Relaxed structures from a DFT study of OH adsorbed on bare rutile TiO2(110)

They can include metastable forms and reference structures, such as a clean host or a free molecule. Learned potentials proposed many of the starting structures, and made any amorphous part.

A slab (H13O79Ti36, net moment 1 μB), relaxed in r2SCAN+rVV10 with the first 54 atoms held:
128
Lattice="10.9719 0 0 3.3121 10.4601 0 0 0 27" pbc="T T F"
H 0.693 0.504 5
H 3.074 2.247 5
H 5.455 3.991 5
H 7.835 5.734 5
H 10.216 7.477 5
H 12.597 9.221 5
H 6.201 1.511 5.433
O 2.484 1.582 5.391
O 4.865 3.325 5.391
H 8.581 3.255 5.433
H 10.962 4.998 5.433
O 7.245 5.068 5.391
H 2.371 6.741 5.433
O 9.626 6.812 5.391
H 4.751 8.485 5.433
O 12.007 8.555 5.391
H 7.132 10.228 5.433
O 3.415 10.299 5.391
O 6.676 0.872 6.001
O 9.057 2.615 6.001
O 11.438 4.358 6.001
O 2.846 6.102 6.001
O 5.227 7.845 6.001
O 7.608 9.588 6.001
Ti 0 0 7.27
Ti 5.486 0 7.27
O 9.032 0.152 7.27
O 4.321 1.591 7.27
Ti 2.381 1.743 7.27
Ti 7.867 1.743 7.27
O 11.413 1.895 7.27
O 6.701 3.335 7.27
Ti 4.761 3.487 7.27
Ti 10.247 3.487 7.27
O 2.821 3.639 7.27
O 9.082 5.078 7.27
Ti 1.656 5.23 7.27
Ti 7.142 5.23 7.27
O 5.202 5.382 7.27
O 11.463 6.821 7.27
Ti 4.037 6.973 7.27
Ti 9.523 6.973 7.27
O 7.583 7.125 7.27
O 2.871 8.565 7.27
Ti 6.417 8.717 7.27
Ti 11.903 8.717 7.27
O 9.963 8.869 7.27
O 5.252 10.308 7.27
O 6.676 0.872 8.538
O 9.057 2.615 8.538
O 11.438 4.358 8.538
O 2.846 6.102 8.538
O 5.227 7.845 8.538
O 7.608 9.588 8.538
O 2.392 1.72 9.284
O 4.786 3.474 9.284
O 7.165 5.216 9.296
O 9.543 6.958 9.284
O 11.938 8.711 9.283
O 3.334 10.447 9.298
Ti 3.558 2.571 10.413
Ti 10.775 7.857 10.413
O 2.429 4.181 10.534
Ti 5.969 4.334 10.469
O 4.815 5.92 10.538
Ti 8.368 6.089 10.469
O 7.198 7.665 10.538
O 9.576 9.414 10.534
O 8.633 0.702 10.553
Ti 1.154 0.808 10.576
O 4.74 1.026 10.558
O 11.02 2.45 10.553
O 7.119 2.775 10.562
O 9.501 4.519 10.561
O 11.886 6.26 10.558
O 3.296 7.989 10.572
Ti 13.182 9.616 10.576
O 5.684 9.738 10.573
Ti 6.696 0.853 10.702
Ti 9.077 2.599 10.708
Ti 11.461 4.342 10.701
Ti 2.865 6.086 10.697
Ti 5.251 7.823 10.701
Ti 7.628 9.573 10.698
O 2.404 1.759 11.815
O 4.775 3.484 11.827
O 7.156 5.225 11.835
O 9.535 6.97 11.827
O 11.896 8.71 11.815
O 3.328 10.454 11.827
O 6.694 0.853 12.534
O 9.072 2.606 12.536
O 11.462 4.345 12.534
O 2.876 6.064 12.529
O 5.271 7.797 12.528
O 7.647 9.557 12.529
Ti 2.387 1.72 13.612
Ti 4.773 3.47 13.619
Ti 7.165 5.212 13.635
Ti 9.548 6.967 13.619
Ti 11.936 8.712 13.612
O 4.318 1.618 13.935
O 6.696 3.359 13.948
O 9.073 5.099 13.948
O 11.451 6.841 13.935
O 2.839 8.542 13.87
O 5.294 10.34 13.869
O 9.048 0.085 13.952
Ti 7.888 1.723 14.03
O 11.485 1.87 13.952
Ti 10.273 3.47 14.03
O 2.877 3.593 13.956
Ti 1.677 5.214 14.03
O 5.256 5.332 13.97
Ti 4.053 6.954 14.014
O 7.626 7.068 13.969
Ti 6.443 8.704 14.014
O 10.002 8.811 13.956
Ti 8.819 10.445 14.031
Ti 3.34 10.435 14.173
O 6.688 0.863 15.09
O 9.087 2.587 15.085
O 11.454 4.354 15.09
O 2.866 6.097 15.086
O 5.205 7.888 15.084
O 7.619 9.577 15.086
O 3.456 10.278 15.941
H 3.974 9.585 16.371

A slab (H13O79Ti36, net moment 1 μB), relaxed in r2SCAN+rVV10 with the first 54 atoms held:
128
Lattice="10.9719 0 0 3.3121 10.4601 0 0 0 27" pbc="T T F"
H 0.693 0.504 5
H 3.074 2.247 5
H 5.455 3.991 5
H 7.835 5.734 5
H 10.216 7.477 5
H 12.597 9.221 5
H 6.201 1.511 5.433
O 2.484 1.582 5.391
O 4.865 3.325 5.391
H 8.581 3.255 5.433
H 10.962 4.998 5.433
O 7.245 5.068 5.391
H 2.371 6.741 5.433
O 9.626 6.812 5.391
H 4.751 8.485 5.433
O 12.007 8.555 5.391
H 7.132 10.228 5.433
O 3.415 10.299 5.391
O 6.676 0.872 6.001
O 9.057 2.615 6.001
O 11.438 4.358 6.001
O 2.846 6.102 6.001
O 5.227 7.845 6.001
O 7.608 9.588 6.001
Ti 0 0 7.27
Ti 5.486 0 7.27
O 9.032 0.152 7.27
O 4.321 1.591 7.27
Ti 2.381 1.743 7.27
Ti 7.867 1.743 7.27
O 11.413 1.895 7.27
O 6.701 3.335 7.27
Ti 4.761 3.487 7.27
Ti 10.247 3.487 7.27
O 2.821 3.639 7.27
O 9.082 5.078 7.27
Ti 1.656 5.23 7.27
Ti 7.142 5.23 7.27
O 5.202 5.382 7.27
O 11.463 6.821 7.27
Ti 4.037 6.973 7.27
Ti 9.523 6.973 7.27
O 7.583 7.125 7.27
O 2.871 8.565 7.27
Ti 6.417 8.717 7.27
Ti 11.903 8.717 7.27
O 9.963 8.869 7.27
O 5.252 10.308 7.27
O 6.676 0.872 8.538
O 9.057 2.615 8.538
O 11.438 4.358 8.538
O 2.846 6.102 8.538
O 5.227 7.845 8.538
O 7.608 9.588 8.538
O 2.388 1.725 9.284
O 4.783 3.479 9.284
O 7.16 5.221 9.296
O 9.54 6.963 9.284
O 11.935 8.717 9.283
O 3.333 10.45 9.298
Ti 3.555 2.575 10.413
Ti 10.773 7.861 10.413
O 4.739 1.027 10.549
O 2.429 4.183 10.543
Ti 5.964 4.341 10.469
O 4.813 5.923 10.548
Ti 8.363 6.096 10.469
O 11.885 6.261 10.549
O 7.195 7.667 10.548
O 9.575 9.415 10.543
O 8.631 0.704 10.558
Ti 1.148 0.816 10.577
O 11.019 2.452 10.558
O 7.116 2.777 10.552
O 9.499 4.523 10.552
O 3.295 7.992 10.568
Ti 13.177 9.623 10.576
O 5.682 9.74 10.568
Ti 6.692 0.859 10.697
Ti 9.07 2.608 10.7
Ti 11.457 4.348 10.697
Ti 2.861 6.093 10.702
Ti 5.245 7.832 10.709
Ti 7.623 9.579 10.702
O 2.416 1.743 11.816
O 4.778 3.48 11.827
O 7.157 5.225 11.835
O 9.538 6.966 11.827
O 11.908 8.694 11.815
O 3.328 10.454 11.827
O 6.679 0.87 12.529
O 9.054 2.631 12.527
O 11.45 4.363 12.529
O 2.864 6.082 12.534
O 5.253 7.821 12.537
O 7.632 9.574 12.535
Ti 2.383 1.727 13.612
Ti 4.772 3.472 13.619
Ti 7.156 5.225 13.635
Ti 9.547 6.969 13.619
Ti 11.931 8.72 13.612
O 9.028 0.096 13.88
O 4.319 1.624 13.946
O 11.481 1.891 13.88
O 2.871 3.594 13.946
O 11.445 6.842 13.946
O 2.836 8.564 13.94
O 10.004 8.818 13.945
O 5.276 10.351 13.941
Ti 7.879 1.732 14.013
O 6.695 3.367 13.96
Ti 10.268 3.482 14.013
O 9.066 5.103 13.959
Ti 1.672 5.223 14.03
O 5.249 5.336 13.959
Ti 4.049 6.966 14.03
O 7.626 7.076 13.959
Ti 6.435 8.713 14.031
Ti 8.814 10.453 14.031
Ti 3.325 10.457 14.172
O 6.7 0.863 15.086
O 9.112 2.553 15.083
O 11.452 4.343 15.085
O 2.864 6.086 15.091
O 5.231 7.853 15.086
O 7.631 9.576 15.091
O 10.88 0.139 15.941
H 10.37 0.832 16.381
